Relaxed point defects in Ca3MgO4 (Cmmm)

Each is one defect in a periodic cell, named by the atoms that it adds and removes. Nearby atoms may have rearranged, and its site needn't be the most stable one. Unless it was free, the lattice is the bulk crystal's, which may come from another functional.

Ir in place of one Mg atom (Ca27IrMg8O36, charge -1), relaxed in HSE06:
72
Lattice="0 9.3293 -3.3015 0 0 -9.9046 -9.9036 4.6647 0" pbc="T T T"
Ca -1.649 6.984 -11.559
O -8.444 9.319 -11.56
O -4.754 9.319 -11.559
O -1.709 9.317 -11.569
Ca -8.198 11.661 -11.642
Ca -5 11.661 -11.642
Ca -5.001 6.975 -11.478
O -3.299 2.269 -9.913
Ca -9.843 4.654 -9.908
Ir -6.601 4.652 -9.909
Ca -3.356 4.656 -9.909
O -9.899 7.04 -9.905
O -3.298 7.047 -9.905
O -6.6 7.462 -9.919
Mg -9.895 9.343 -9.934
Mg -3.321 9.342 -9.936
Ca -6.604 9.531 -9.928
O -9.888 11.592 -9.924
O -6.6 11.856 -9.913
Ca -9.894 13.986 -9.928
Ca -1.643 2.324 -8.266
O -8.103 4.675 -8.264
O -5.096 4.675 -8.264
O -1.574 4.657 -8.272
Ca -8.19 7.021 -8.322
Ca -5.01 7.02 -8.322
Ca -1.654 6.989 -8.261
O -1.716 9.322 -8.262
O -8.383 9.37 -8.223
O -4.815 9.37 -8.227
Ca -8.265 11.679 -8.245
O -3.307 2.26 -6.622
Mg -6.597 4.652 -6.626
Ca -3.301 4.655 -6.627
O -6.6 6.91 -6.605
O -9.896 7.049 -6.625
O -3.303 7.048 -6.627
Mg -9.867 9.319 -6.61
Ca -6.6 9.317 -6.608
Mg -3.333 9.319 -6.604
O -9.896 11.591 -6.588
O -6.6 11.725 -6.609
Ca -9.899 13.984 -6.588
Ca -1.647 2.32 -4.956
O -1.58 4.647 -4.954
O -8.179 4.653 -4.954
O -5.019 4.653 -4.958
Ca -8.264 6.958 -4.969
Ca -4.934 6.957 -4.971
Ca -1.643 6.979 -4.954
O -8.385 9.267 -4.987
O -4.816 9.267 -4.992
Ca -4.935 2.349 -4.944
O -1.722 9.311 -4.942
Ca -8.19 11.616 -4.892
Ca -5.01 11.615 -4.892
O -3.303 2.258 -3.287
Mg -6.602 4.655 -3.288
Ca -3.305 4.652 -3.287
O -6.6 6.78 -3.303
O 0.001 6.925 -3.31
O -9.892 7.048 -3.291
O -3.311 7.047 -3.29
Ca -6.595 9.104 -3.287
Mg -9.878 9.299 -3.279
Mg -3.303 9.295 -3.28
O -6.6 11.172 -3.297
Ca -1.651 2.315 -1.648
O -8.105 4.631 -1.649
O -5.098 4.631 -1.65
O -1.587 4.652 -1.646
Ca -8.199 6.975 -1.574

Ir in place of one Mg atom (Ca27IrMg8O36, charge -2, atomic moments summing to 1 μB), relaxed in HSE06:
72
Lattice="0 9.3293 -3.3015 0 0 -9.9046 -9.9036 4.6647 0" pbc="T T T"
Ca -0.052 9.315 -13.078
O -4.805 9.317 -11.552
Ca -8.231 11.691 -11.6
Ca -4.989 6.966 -11.523
Ca -1.661 6.97 -11.518
O -8.391 9.317 -11.549
O -1.784 9.309 -11.481
O -3.287 2.226 -9.878
O -0.015 2.399 -9.878
O -0.012 6.894 -9.886
O -3.287 7.058 -9.878
O -6.601 7.307 -9.856
Mg -9.865 9.314 -9.909
Mg -3.333 9.315 -9.908
Ca -6.598 9.441 -9.927
O -6.601 11.837 -9.921
Ca -3.248 4.643 -9.78
Ca -0.043 9.31 -9.83
Ca -4.97 2.36 -8.297
Ca -8.23 6.963 -8.3
Ca -4.974 6.962 -8.3
O -8.392 9.328 -8.251
Ca -8.264 11.652 -8.253
Ca -4.937 11.652 -8.252
Ca -1.651 2.318 -8.216
O -1.519 4.653 -8.179
Ca -1.652 6.985 -8.224
O -4.803 9.328 -8.249
O -1.771 9.321 -8.2
O -8.331 4.662 -8.041
O -4.869 4.662 -8.041
Mg -6.601 4.656 -6.856
O -6.6 11.499 -6.718
O -3.288 2.235 -6.581
O -0.022 2.406 -6.592
O -6.6 6.844 -6.629
O -0.002 6.914 -6.589
O -3.27 7.077 -6.592
Mg -9.876 9.327 -6.609
Ca -6.601 9.268 -6.638
Mg -3.327 9.325 -6.597
Ca -0.071 9.324 -6.564
Ca -3.254 4.656 -6.527
Ca -8.291 7.004 -4.992
Ca -4.904 7.004 -4.992
O -8.375 9.3 -4.987
O -4.831 9.3 -4.988
Ca -1.651 2.324 -4.926
O -8.225 4.664 -4.885
O -4.971 4.664 -4.883
O -1.515 4.658 -4.901
Ca -1.621 6.999 -4.921
O -1.795 9.321 -4.898
Ca -8.195 11.646 -4.944
Ca -5 11.646 -4.946
Mg -6.598 4.814 -3.724
O -6.599 6.946 -3.453
O -3.288 2.247 -3.29
O -0.001 2.404 -3.288
Ca -3.22 4.655 -3.263
O -0.01 6.893 -3.271
O -3.293 7.07 -3.29
Ca -6.601 9.226 -3.31
Mg -9.871 9.32 -3.261
Mg -3.326 9.321 -3.281
O -6.599 11.361 -3.242
Ca -1.653 2.318 -1.617
O -8.559 4.644 -1.555
O -4.643 4.644 -1.56
O -1.503 4.646 -1.598
Ca -8.214 6.966 -1.617
Ir -6.6 4.631 -1.204

Ir in place of one Mg atom (Ca27IrMg8O36, charge -3), relaxed in HSE06:
72
Lattice="0 9.3293 -3.3015 0 0 -9.9046 -9.9036 4.6647 0" pbc="T T T"
Ca -0.03 9.314 -13.063
Ca -8.228 11.698 -11.603
Ca -1.671 6.96 -11.516
O -8.378 9.314 -11.546
O -4.807 9.314 -11.547
O -1.788 9.304 -11.469
O -3.284 2.22 -9.868
O -0.022 2.403 -9.868
O -0.016 6.895 -9.883
O -3.286 7.061 -9.87
Mg -9.86 9.3 -9.921
Mg -3.339 9.301 -9.911
Ca -6.599 9.44 -9.933
O -6.602 11.827 -9.918
Ca -3.279 4.64 -9.768
O -6.602 7.318 -9.841
Ca -0.048 9.306 -9.822
Ca -4.976 2.367 -8.301
Ca -8.227 6.951 -8.305
Ca -4.979 6.951 -8.306
O -8.402 9.319 -8.255
O -4.797 9.319 -8.254
Ca -1.654 2.317 -8.215
O -1.522 4.651 -8.171
Ca -1.656 6.979 -8.226
O -1.774 9.321 -8.205
Ca -8.26 11.648 -8.248
Ca -4.941 11.649 -8.248
O -8.335 4.66 -8.002
O -4.869 4.661 -8.002
Mg -6.603 4.656 -6.823
O -6.6 11.432 -6.745
O -3.288 2.239 -6.579
O -0.026 2.4 -6.593
O -6.6 6.846 -6.63
O -0.007 6.913 -6.602
O -3.264 7.074 -6.591
Mg -9.876 9.339 -6.604
Ca -6.603 9.253 -6.634
Mg -3.332 9.337 -6.589
Ca -0.074 9.327 -6.56
Ca -3.251 4.659 -6.518
Ca -8.295 7.009 -4.994
Ca -4.897 7.009 -4.993
O -8.382 9.306 -4.989
O -4.834 9.306 -4.993
Ca -8.172 11.699 -4.953
Ca -1.651 2.324 -4.93
O -8.217 4.667 -4.896
O -4.977 4.667 -4.894
O -1.508 4.664 -4.913
Ca -1.604 7.014 -4.919
O -1.827 9.327 -4.903
Mg -6.596 4.842 -3.695
O -6.598 6.995 -3.491
O -3.279 2.246 -3.301
O -0.005 2.409 -3.298
Ca -3.208 4.656 -3.263
O -0.014 6.887 -3.259
O -3.284 7.076 -3.301
Ca -6.598 9.238 -3.312
Mg -9.855 9.324 -3.254
Mg -3.335 9.325 -3.289
O -6.601 11.364 -3.23
Ca -5.021 2.371 -1.654
Ca -1.653 2.319 -1.613
O -8.66 4.641 -1.56
O -4.539 4.646 -1.576
O -1.469 4.642 -1.6
Ca -8.194 6.91 -1.62
Ca -5.009 6.912 -1.624
Ir -6.598 4.635 -1.258
